Relaxed structures: La2GeMoO8

Biaxial strain was applied to La2GeMoO8 in the (001) plane. Positive strain is tensile. Indices refer to the conventional cell of the ordered crystal (I-4). The atoms and the rest of the lattice relaxed, so that the only stress is the imposed one.

La2GeMoO8 (I-4), relaxed in r2SCAN+SOC:
{"group": "I-4", "cell": {"a": 5.291, "c": 11.701}, "sites": [["Ge", "2b", 0, 0, 0.5], ["La", "2a", 0, 0, 0], ["La", "2c", 0, 0.5, 0.25], ["Mo", "2d", 0, 0.5, 0.75], ["O", "8g", 0.14, 0.7489, 0.8292], ["O", "8g", 0.1505, 0.2376, 0.4162]]}

La2GeMoO8 (I-4), +0.8% biaxial strain in the (001) plane, relaxed in r2SCAN:
{"group": "I-4", "cell": {"a": 5.334, "c": 11.612}, "sites": [["Ge", "2b", 0, 0, 0.5], ["La", "2a", 0, 0, 0], ["La", "2c", 0, 0.5, 0.25], ["Mo", "2d", 0, 0.5, 0.75], ["O", "8g", 0.1396, 0.7474, 0.8296], ["O", "8g", 0.1498, 0.2372, 0.4162]]}

La2GeMoO8 (I-4), +0.8% biaxial strain in the (001) plane, relaxed in PBEsol:
{"group": "I-4", "cell": {"a": 5.307, "c": 11.5}, "sites": [["Ge", "2b", 0, 0, 0.5], ["La", "2a", 0, 0, 0], ["La", "2c", 0, 0.5, 0.25], ["Mo", "2d", 0, 0.5, 0.75], ["O", "8g", 0.1434, 0.7474, 0.8306], ["O", "8g", 0.1534, 0.2384, 0.415]]}

La2GeMoO8 (I-4), +0.8% biaxial strain in the (001) plane, relaxed in r2SCAN+SOC:
{"group": "I-4", "cell": {"a": 5.334, "c": 11.611}, "sites": [["Ge", "2b", 0, 0, 0.5], ["La", "2a", 0, 0, 0], ["La", "2c", 0, 0.5, 0.25], ["Mo", "2d", 0, 0.5, 0.75], ["O", "8g", 0.1396, 0.7474, 0.8296], ["O", "8g", 0.1498, 0.2373, 0.4162]]}

La2GeMoO8 (I-4), +1.6% biaxial strain in the (001) plane, relaxed in r2SCAN:
{"group": "I-4", "cell": {"a": 5.376, "c": 11.525}, "sites": [["Ge", "2b", 0, 0, 0.5], ["La", "2a", 0, 0, 0], ["La", "2c", 0, 0.5, 0.25], ["Mo", "2d", 0, 0.5, 0.75], ["O", "8g", 0.1389, 0.746, 0.8299], ["O", "8g", 0.1487, 0.237, 0.416]]}

La2GeMoO8 (I-4), +1.6% biaxial strain in the (001) plane, relaxed in PBEsol:
{"group": "I-4", "cell": {"a": 5.35, "c": 11.415}, "sites": [["Ge", "2b", 0, 0, 0.5], ["La", "2a", 0, 0, 0], ["La", "2c", 0, 0.5, 0.25], ["Mo", "2d", 0, 0.5, 0.75], ["O", "8g", 0.1428, 0.746, 0.8309], ["O", "8g", 0.1525, 0.2381, 0.415]]}

La2GeMoO8 (I-4), +1.6% biaxial strain in the (001) plane, relaxed in r2SCAN+SOC:
{"group": "I-4", "cell": {"a": 5.376, "c": 11.524}, "sites": [["Ge", "2b", 0, 0, 0.5], ["La", "2a", 0, 0, 0], ["La", "2c", 0, 0.5, 0.25], ["Mo", "2d", 0, 0.5, 0.75], ["O", "8g", 0.1389, 0.746, 0.8299], ["O", "8g", 0.1487, 0.237, 0.416]]}

La2GeMoO8 (I-4), +2.4% biaxial strain in the (001) plane, relaxed in r2SCAN:
{"group": "I-4", "cell": {"a": 5.419, "c": 11.441}, "sites": [["Ge", "2b", 0, 0, 0.5], ["La", "2a", 0, 0, 0], ["La", "2c", 0, 0.5, 0.25], ["Mo", "2d", 0, 0.5, 0.75], ["O", "8g", 0.1379, 0.7446, 0.8304], ["O", "8g", 0.1474, 0.2368, 0.4159]]}

La2GeMoO8 (I-4), +2.4% biaxial strain in the (001) plane, relaxed in PBEsol:
{"group": "I-4", "cell": {"a": 5.392, "c": 11.33}, "sites": [["Ge", "2b", 0, 0, 0.5], ["La", "2a", 0, 0, 0], ["La", "2c", 0, 0.5, 0.25], ["Mo", "2d", 0, 0.5, 0.75], ["O", "8g", 0.1418, 0.7447, 0.8313], ["O", "8g", 0.1512, 0.238, 0.4148]]}

La2GeMoO8 (I-4), +2.4% biaxial strain in the (001) plane, relaxed in r2SCAN+SOC:
{"group": "I-4", "cell": {"a": 5.418, "c": 11.44}, "sites": [["Ge", "2b", 0, 0, 0.5], ["La", "2a", 0, 0, 0], ["La", "2c", 0, 0.5, 0.25], ["Mo", "2d", 0, 0.5, 0.75], ["O", "8g", 0.1379, 0.7447, 0.8304], ["O", "8g", 0.1474, 0.2368, 0.4159]]}

La2GeMoO8 (I-4), +2.4% biaxial strain in the (001) plane, other dimensions held, relaxed in r2SCAN:
{"group": "I-4", "cell": {"a": 5.419, "c": 11.702}, "sites": [["Ge", "2b", 0, 0, 0.5], ["La", "2a", 0, 0, 0], ["La", "2c", 0, 0.5, 0.25], ["Mo", "2d", 0, 0.5, 0.75], ["O", "8g", 0.135, 0.7464, 0.8288], ["O", "8g", 0.1451, 0.2385, 0.4171]]}

La2GeMoO8 (I-4), +2.4% biaxial strain in the (001) plane, other dimensions held, relaxed in PBEsol:
{"group": "I-4", "cell": {"a": 5.392, "c": 11.591}, "sites": [["Ge", "2b", 0, 0, 0.5], ["La", "2a", 0, 0, 0], ["La", "2c", 0, 0.5, 0.25], ["Mo", "2d", 0, 0.5, 0.75], ["O", "8g", 0.1384, 0.7466, 0.8297], ["O", "8g", 0.1485, 0.24, 0.4161]]}

La2GeMoO8 (I-4), +2.4% biaxial strain in the (001) plane, other dimensions held, relaxed in r2SCAN+SOC:
{"group": "I-4", "cell": {"a": 5.418, "c": 11.701}, "sites": [["Ge", "2b", 0, 0, 0.5], ["La", "2a", 0, 0, 0], ["La", "2c", 0, 0.5, 0.25], ["Mo", "2d", 0, 0.5, 0.75], ["O", "8g", 0.135, 0.7464, 0.8288], ["O", "8g", 0.1451, 0.2385, 0.4171]]}
